Relaxed crystal structures

KYMnWO6 (P21), relaxed in HSE06:
{"group": "P2_1", "cell": {"a": 5.353, "b": 5.522, "c": 9.157, "beta": 92.35}, "sites": [["K", "2a", 0.2353, 0, 0.0098], ["Y", "2a", 0.2686, 0.0584, 0.5003], ["Mn", "2a", 0.2514, 0.5094, 0.7061], ["W", "2a", 0.2241, 0.498, 0.2664], ["O", "2a", 0.0668, 0.1739, 0.744], ["O", "2a", 0.067, 0.1958, 0.2512], ["O", "2a", 0.1322, 0.4518, 0.4908], ["O", "2a", 0.3017, 0.5187, 0.0796], ["O", "2a", 0.4295, 0.7665, 0.3426], ["O", "2a", 0.4812, 0.7973, 0.6576]]}

NaYMnWO6 (P21), relaxed in HSE06:
{"group": "P2_1", "cell": {"a": 5.39, "b": 5.579, "c": 7.895, "beta": 90.33}, "sites": [["Na", "2a", 0.2527, 0, 0.0016], ["Y", "2a", 0.266, 0.0975, 0.501], ["Mn", "2a", 0.2479, 0.5436, 0.7551], ["W", "2a", 0.2361, 0.5318, 0.241], ["O", "2a", 0.0587, 0.1966, 0.7751], ["O", "2a", 0.0906, 0.2286, 0.2169], ["O", "2a", 0.1357, 0.4884, 0.4934], ["O", "2a", 0.3274, 0.5678, 0.0214], ["O", "2a", 0.4302, 0.8034, 0.321], ["O", "2a", 0.4707, 0.8401, 0.6802]]}

NaYCrTcO6 (P21), relaxed in HSE06:
{"group": "P2_1", "cell": {"a": 5.277, "b": 5.461, "c": 7.595, "beta": 90.52}, "sites": [["Na", "2a", 0.2411, 0, 0.0008], ["Y", "2a", 0.263, 0.0951, 0.4968], ["Cr", "2a", 0.2475, 0.5386, 0.7508], ["Tc", "2a", 0.243, 0.5376, 0.2357], ["O", "2a", 0.0508, 0.228, 0.7748], ["O", "2a", 0.0539, 0.2318, 0.2171], ["O", "2a", 0.1569, 0.5071, 0.4998], ["O", "2a", 0.3226, 0.5571, 0.005], ["O", "2a", 0.4586, 0.8286, 0.3079], ["O", "2a", 0.4643, 0.8308, 0.6905]]}

KLaMnWO6 (P21), relaxed in HSE06:
{"group": "P2_1", "cell": {"a": 5.649, "b": 5.654, "c": 8.164, "beta": 90.53}, "sites": [["K", "2a", 0.2426, 0, 0.0005], ["La", "2a", 0.2486, 0.0402, 0.4993], ["Mn", "2a", 0.2551, 0.5148, 0.7548], ["W", "2a", 0.2426, 0.5092, 0.2467], ["O", "2a", 0.0119, 0.2172, 0.7539], ["O", "2a", 0.0459, 0.2407, 0.2435], ["O", "2a", 0.1783, 0.4905, 0.4945], ["O", "2a", 0.2915, 0.5123, 0.0266], ["O", "2a", 0.4619, 0.7613, 0.3042], ["O", "2a", 0.4945, 0.7947, 0.695]]}

NaYMnWO6 (Pc), relaxed in HSE06:
{"group": "Pn", "cell": {"a": 5.389, "b": 5.674, "c": 7.721, "beta": 89.49}, "sites": [["Na", "2a", 0.01, 0.7137, 0.75], ["Y", "2a", 0.9823, 0.8272, 0.2478], ["Mn", "2a", -0.0035, 0.2659, 0.0024], ["W", "2a", 0.5013, 0.7358, 0.0044], ["O", "2a", 0.0898, 0.2122, 0.2701], ["O", "2a", 0.8772, 0.2897, 0.7397], ["O", "2a", 0.6991, 0.0131, 0.0626], ["O", "2a", 0.345, 0.449, 0.9442], ["O", "2a", 0.2253, 0.9411, 0.965], ["O", "2a", 0.7965, 0.5716, 0.0659]]}

NaNdMnWO6 (Pc), relaxed in HSE06:
{"group": "Pn", "cell": {"a": 5.488, "b": 5.711, "c": 7.821, "beta": 89.84}, "sites": [["Na", "2a", 0.008, 0.7172, 0.75], ["Nd", "2a", 0.988, 0.8185, 0.2504], ["Mn", "2a", 0.9973, 0.2635, 0.0027], ["W", "2a", 0.5016, 0.7356, 0.0032], ["O", "2a", 0.0831, 0.2256, 0.269], ["O", "2a", 0.9019, 0.2816, 0.7395], ["O", "2a", 0.6978, 0.0153, 0.0512], ["O", "2a", 0.3299, 0.4578, 0.9528], ["O", "2a", 0.2279, 0.9396, 0.9667], ["O", "2a", 0.7885, 0.5647, 0.056]]}

LiMnScWO6 (R3), relaxed in r2SCAN:
{"group": "R3", "cell": {"a": 5.218, "c": 13.902}, "sites": [["Li", "3a", 0, 0, 0.285], ["Sc", "3a", 0, 0, 0.5083], ["Mn", "3a", 0, 0, 0.7905], ["W", "3a", 0, 0, 0.0019], ["O", "9b", 0.0365, 0.325, 0.0726], ["O", "9b", 0.6348, 0.9461, 0.5782]]}

LiMnScWO6 (R3), relaxed in HSE06:
{"group": "R3", "cell": {"a": 5.258, "c": 13.898}, "sites": [["Li", "3a", 0, 0, 0.775], ["Sc", "3a", 0, 0, 0.4823], ["Mn", "3a", 0, 0, 0.2559], ["W", "3a", 0, 0, -0.0197], ["O", "9b", 0.0505, 0.3261, 0.0459], ["O", "9b", 0.6351, 0.9393, 0.5523]]}

NaAcMnWO6 (Pc), relaxed in r2SCAN:
{"group": "Pn", "cell": {"a": 5.642, "b": 5.669, "c": 7.993, "beta": 90.14}, "sites": [["Na", "2a", 0.006, 0.7239, 0.75], ["Ac", "2a", 0.9971, 0.7774, 0.2519], ["Mn", "2a", 1.0003, 0.2527, 0.0026], ["W", "2a", 0.5017, 0.7438, 0.0023], ["O", "2a", 0.0722, 0.2402, 0.2686], ["O", "2a", 0.938, 0.266, 0.7401], ["O", "2a", 0.7043, 0.0147, 0.0415], ["O", "2a", 0.3007, 0.4754, 0.9709], ["O", "2a", 0.2338, 0.949, 0.9692], ["O", "2a", 0.769, 0.5402, 0.0381]]}

KAcMnWO6 (R3), relaxed in r2SCAN:
{"group": "R3", "cell": {"a": 5.726, "c": 13.935}, "sites": [["K", "3a", 0, 0, 0.252], ["Ac", "3a", 0, 0, 0.7502], ["Mn", "3a", 0, 0, 0.5004], ["W", "3a", 0, 0, 0.0017], ["O", "9b", 0.1026, 0.312, 0.0829], ["O", "9b", 0.871, 0.6843, 0.9243]]}

KAcMnWO6 (Pc), relaxed in HSE06:
{"group": "Pn", "cell": {"a": 5.724, "b": 5.739, "c": 8.06, "beta": 90.15}, "sites": [["K", "2a", 0.003, 0.7439, 0.75], ["Ac", "2a", 0.9966, 0.7785, 0.2489], ["Mn", "2a", 0.0012, 0.2559, -0.001], ["W", "2a", 0.503, 0.7446, 0], ["O", "2a", 0.0388, 0.2377, 0.2661], ["O", "2a", 0.9383, 0.2559, 0.7346], ["O", "2a", 0.73, -0.0074, 0.025], ["O", "2a", 0.2985, 0.4876, 0.9693], ["O", "2a", 0.261, 0.9754, 0.9806], ["O", "2a", 0.7622, 0.5403, 0.0321]]}

NaYMnWO6 (P-1), relaxed in r2SCAN:
{"group": "P-1", "cell": {"a": 5.387, "b": 5.632, "c": 7.732, "alpha": 90.49, "beta": 89.67, "gamma": 90.5}, "sites": [["Na", "2i", 0.5157, 0.552, 0.2541], ["Y", "2i", 0.9827, 0.065, 0.249], ["Mn", "1c", 0, 0.5, 0], ["Mn", "1f", 0.5, 0, 0.5], ["W", "1d", 0.5, 0, 0], ["W", "1g", 0, 0.5, 0.5], ["O", "2i", 0.104, 0.4573, 0.2642], ["O", "2i", 0.3863, 0.9626, 0.2351], ["O", "2i", 0.694, 0.2697, 0.0684], ["O", "2i", 0.8295, 0.7968, 0.4461], ["O", "2i", 0.2021, 0.181, 0.9537], ["O", "2i", 0.277, 0.6979, 0.5562]]}
